Relaxed structures: P4/nmm LiOH(001) on F-43m LiZnN(110)

4 cells of LiOH(001) on 3 of LiZnN(110), with [110] along [001]; the film is strained by +4.0% and −1.9% in the plane and −0.6% along its normal. The learned potential PET-MAD placed the film on the substrate, for up to three pairs of terminations. DFT then relaxed up to 6 Å on each side of the interface, with the rest of the substrate held and the rest of the film rigid, and the same atoms of each slab alone.

The interface (40 H, 79 Li, 39 N, 40 O and 39 Zn atoms), relaxed in r2SCAN+rVV10:
237
Lattice="0 4.8597 0 -10.309 0 0 0 0 56" pbc="T T F"
Li -6.876 0.002 7.033
Li -3.439 0.002 7.033
Li -0.003 0.002 7.033
N -8.588 3.62 7.391
N -5.152 3.62 7.391
N -1.715 3.62 7.391
Zn -6.872 2.649 7.548
Zn -3.436 2.649 7.548
Zn 0 2.649 7.548
N -6.872 1.208 9.014
N -3.436 1.208 9.014
N 0 1.208 9.014
Zn -8.592 4.84 8.989
Zn -5.156 4.84 8.989
Zn -1.72 4.84 8.989
Li -8.59 2.38 9.127
Li -5.154 2.38 9.127
Li -1.718 2.38 9.127
Li -6.873 0.005 10.746
Li -3.437 0.005 10.746
Li 0 0.005 10.746
Zn -6.872 2.446 10.786
Zn -3.436 2.446 10.786
Zn 0.001 2.446 10.786
N -8.59 3.646 10.776
N -5.154 3.646 10.776
N -1.717 3.646 10.776
Zn -8.591 0 12.473
Zn -5.154 0 12.473
Zn -1.718 0 12.473
N -6.873 1.215 12.473
N -3.436 1.215 12.473
N 0 1.215 12.473
Li -8.591 2.43 12.473
Li -5.154 2.43 12.473
Li -1.718 2.43 12.473
Li -6.873 0 14.191
Li -3.436 0 14.191
Li 0 0 14.191
Zn -6.873 2.43 14.191
Zn -3.436 2.43 14.191
Zn 0 2.43 14.191
N -8.591 3.645 14.191
N -5.154 3.645 14.191
N -1.718 3.645 14.191
Zn -8.591 0 15.909
Zn -5.154 0 15.909
Zn -1.718 0 15.909
N -6.873 1.215 15.909
N -3.436 1.215 15.909
N 0 1.215 15.909
Li -8.591 2.43 15.909
Li -5.154 2.43 15.909
Li -1.718 2.43 15.909
Li -6.873 0 17.627
Li -3.436 0 17.627
Li 0 0 17.627
Zn -6.873 2.43 17.627
Zn -3.436 2.43 17.627
Zn 0 2.43 17.627
N -8.591 3.645 17.627
N -5.154 3.645 17.627
N -1.718 3.645 17.627
Zn -8.591 0 19.345
Zn -5.154 0 19.345
Zn -1.718 0 19.345
N -6.873 1.215 19.345
N -3.436 1.215 19.345
N 0 1.215 19.345
Li -8.591 2.43 19.345
Li -5.154 2.43 19.345
Li -1.718 2.43 19.345
Li -6.873 0 21.063
Li -3.436 0 21.063
Li 0 0 21.063
Zn -6.873 2.43 21.063
Zn -3.436 2.43 21.063
Zn 0 2.43 21.063
N -8.591 3.645 21.063
N -5.154 3.645 21.063
N -1.718 3.645 21.063
Zn -8.591 0 22.782
Zn -5.154 0 22.782
Zn -1.718 0 22.782
N -6.873 1.215 22.782
N -3.436 1.215 22.782
N 0 1.215 22.782
Li -8.591 2.43 22.782
Li -5.154 2.43 22.782
Li -1.718 2.43 22.782
Zn -6.868 2.457 24.438
Zn -3.438 2.466 24.449
Zn -0.013 2.47 24.439
Li -3.44 0.028 24.544
Li -0.005 0.028 24.536
N -8.595 3.645 24.479
N -5.151 3.644 24.499
N -1.724 3.654 24.5
Li -6.863 0.009 24.575
Li -8.595 2.369 26.045
Li -5.167 2.342 26.087
Li -1.73 2.347 26.103
N -6.871 1.177 26.221
N -3.429 1.22 26.221
N -0.016 1.217 26.194
Zn -8.632 0.009 26.342
Zn -1.722 4.836 26.343
Zn -5.1 4.839 26.387
Zn -6.917 2.619 27.597
Zn -10.282 2.653 27.602
Zn -3.47 2.679 27.645
N -5.215 3.53 27.935
N -1.704 3.536 27.947
N -8.576 3.57 27.854
Li -6.828 0.048 28.369
Li -0.331 4.842 28.756
Li -2.88 4.857 28.86
H -1.64 2.05 29.324
H -8.978 3.978 29.26
H -6.066 1.985 29.427
H -4.589 3.943 29.425
O -1.615 1.376 30.045
O -6.598 1.508 30.093
O -9.381 4.231 30.21
O -4.086 4.143 30.301
Li -8.011 2.89 30.815
Li -0.231 2.888 30.932
Li -8.025 0.463 31.019
Li -2.856 2.822 30.984
Li -5.387 0.423 31.142
Li -0.251 0.437 31.198
Li -5.371 2.88 31.173
Li -2.861 0.386 31.252
O -9.258 1.716 31.822
O -6.747 4.058 31.815
O -1.544 3.991 31.88
O -4.103 1.657 31.966
H -9.195 1.966 32.749
H -1.534 3.784 32.82
H -6.883 3.929 32.759
H -4.08 1.811 32.915
H -6.715 1.538 33.339
H -1.549 1.541 33.34
H -4.145 4.137 33.34
H -9.298 4.17 33.342
O -6.71 1.621 34.297
O -1.556 1.621 34.297
O -9.288 4.051 34.297
O -4.133 4.051 34.297
Li -8 0.406 35.127
Li -5.423 0.406 35.126
Li -2.845 0.406 35.127
Li -0.269 0.406 35.126
Li -8 2.836 35.126
Li -5.423 2.835 35.127
Li -2.846 2.836 35.126
Li -0.268 2.835 35.127
O -9.288 1.621 35.955
O -4.134 1.621 35.955
O -6.711 4.051 35.955
O -1.556 4.051 35.955
H -9.288 1.623 36.919
H -4.134 1.623 36.919
H -6.711 4.053 36.919
H -1.557 4.053 36.919
H -6.709 1.622 37.394
H -1.555 1.622 37.394
H -9.287 4.052 37.394
H -4.132 4.052 37.394
O -6.71 1.621 38.358
O -1.556 1.621 38.358
O -9.288 4.051 38.358
O -4.133 4.051 38.358
Li -8 0.406 39.188
Li -5.423 0.406 39.187
Li -2.845 0.406 39.188
Li -0.269 0.406 39.187
Li -8 2.836 39.187
Li -5.423 2.835 39.188
Li -2.846 2.836 39.187
Li -0.268 2.835 39.188
O -9.288 1.621 40.016
O -4.134 1.621 40.016
O -6.711 4.051 40.016
O -1.556 4.051 40.016
H -9.288 1.623 40.98
H -4.134 1.623 40.98
H -6.711 4.053 40.98
H -1.557 4.053 40.98
H -6.709 1.622 41.455
H -1.555 1.622 41.455
H -9.287 4.052 41.455
H -4.132 4.052 41.455
O -6.71 1.621 42.419
O -1.556 1.621 42.419
O -9.288 4.051 42.419
O -4.133 4.051 42.419
Li -8 0.406 43.249
Li -5.423 0.406 43.248
Li -2.845 0.406 43.249
Li -0.269 0.406 43.248
Li -8 2.836 43.248
Li -5.423 2.835 43.249
Li -2.846 2.836 43.248
Li -0.268 2.835 43.249
O -9.288 1.621 44.078
O -4.134 1.621 44.078
O -6.711 4.051 44.078
O -1.556 4.051 44.078
H -9.294 1.622 45.037
H -4.139 1.622 45.037
H -6.717 4.052 45.037
H -1.562 4.052 45.037
H -6.726 1.596 45.494
H -1.571 1.596 45.494
H -9.303 4.026 45.494
H -4.149 4.026 45.494
O -6.717 1.6 46.454
O -1.562 1.6 46.454
O -9.294 4.03 46.454
O -4.14 4.03 46.454
Li -8.01 0.386 47.283
Li -5.43 0.386 47.282
Li -2.855 0.386 47.283
Li -0.275 0.386 47.282
Li -8.007 2.816 47.282
Li -5.433 2.815 47.283
Li -2.853 2.816 47.282
Li -0.278 2.815 47.283
O -9.297 1.6 48.11
O -4.142 1.6 48.11
O -6.719 4.03 48.11
O -1.565 4.03 48.11
H -9.298 1.597 49.067
H -4.143 1.597 49.067
H -6.72 4.027 49.067
H -1.566 4.027 49.067

The strained slab of P4/nmm LiOH(001) alone (40 H, 40 Li and 40 O atoms), relaxed in r2SCAN+rVV10:
120
Lattice="0 4.8597 0 -10.309 0 0 0 0 33.6" pbc="T T F"
H -6.733 1.588 6.918
H -1.578 1.588 6.918
H -9.31 4.018 6.918
H -4.155 4.018 6.918
O -6.731 1.592 7.875
O -1.576 1.592 7.875
O -9.308 4.022 7.875
O -4.153 4.022 7.875
Li -8.02 0.378 8.702
Li -5.443 0.378 8.701
Li -2.866 0.378 8.702
Li -0.288 0.378 8.701
Li -8.02 2.808 8.701
Li -5.443 2.807 8.702
Li -2.865 2.808 8.701
Li -0.288 2.807 8.702
O -9.307 1.593 9.529
O -4.152 1.593 9.529
O -6.73 4.022 9.529
O -1.575 4.022 9.529
H -9.315 1.588 10.489
H -4.16 1.588 10.489
H -6.738 4.018 10.489
H -1.583 4.018 10.489
H -6.737 1.596 10.952
H -1.582 1.596 10.952
H -9.314 4.026 10.952
H -4.16 4.026 10.952
O -6.732 1.596 11.912
O -1.577 1.596 11.912
O -9.309 4.026 11.912
O -4.155 4.026 11.912
Li -8.021 0.381 12.742
Li -5.445 0.381 12.741
Li -2.867 0.381 12.742
Li -0.29 0.381 12.741
Li -8.022 2.811 12.741
Li -5.444 2.81 12.742
Li -2.867 2.811 12.741
Li -0.29 2.81 12.742
O -9.31 1.596 13.57
O -4.155 1.596 13.57
O -6.732 4.026 13.57
O -1.578 4.026 13.57
H -9.31 1.598 14.534
H -4.155 1.598 14.534
H -6.733 4.028 14.534
H -1.578 4.028 14.534
H -6.731 1.597 15.009
H -1.577 1.597 15.009
H -9.308 4.027 15.009
H -4.154 4.027 15.009
O -6.732 1.596 15.973
O -1.577 1.596 15.973
O -9.309 4.026 15.973
O -4.155 4.026 15.973
Li -8.021 0.381 16.803
Li -5.445 0.381 16.802
Li -2.867 0.381 16.803
Li -0.29 0.381 16.802
Li -8.022 2.811 16.802
Li -5.444 2.81 16.803
Li -2.867 2.811 16.802
Li -0.29 2.81 16.803
O -9.31 1.596 17.631
O -4.155 1.596 17.631
O -6.732 4.026 17.631
O -1.578 4.026 17.631
H -9.31 1.598 18.595
H -4.155 1.598 18.595
H -6.733 4.028 18.595
H -1.578 4.028 18.595
H -6.731 1.597 19.07
H -1.577 1.597 19.07
H -9.308 4.027 19.07
H -4.154 4.027 19.07
O -6.732 1.596 20.034
O -1.577 1.596 20.034
O -9.309 4.026 20.034
O -4.155 4.026 20.034
Li -8.021 0.381 20.864
Li -5.445 0.381 20.863
Li -2.867 0.381 20.864
Li -0.29 0.381 20.863
Li -8.022 2.811 20.863
Li -5.444 2.81 20.864
Li -2.867 2.811 20.863
Li -0.29 2.81 20.864
O -9.31 1.596 21.693
O -4.155 1.596 21.693
O -6.732 4.026 21.693
O -1.578 4.026 21.693
H -9.316 1.597 22.652
H -4.161 1.597 22.652
H -6.738 4.027 22.652
H -1.584 4.027 22.652
H -6.747 1.571 23.109
H -1.593 1.571 23.109
H -9.325 4.001 23.109
H -4.17 4.001 23.109
O -6.739 1.575 24.069
O -1.584 1.575 24.069
O -9.316 4.005 24.069
O -4.161 4.005 24.069
Li -8.031 0.361 24.898
Li -5.452 0.361 24.897
Li -2.877 0.361 24.898
Li -0.297 0.361 24.897
Li -8.029 2.791 24.897
Li -5.454 2.791 24.898
Li -2.874 2.791 24.897
Li -0.3 2.791 24.898
O -9.318 1.575 25.725
O -4.164 1.575 25.725
O -6.741 4.005 25.725
O -1.587 4.005 25.725
H -9.319 1.573 26.682
H -4.165 1.573 26.682
H -6.742 4.002 26.682
H -1.587 4.002 26.682
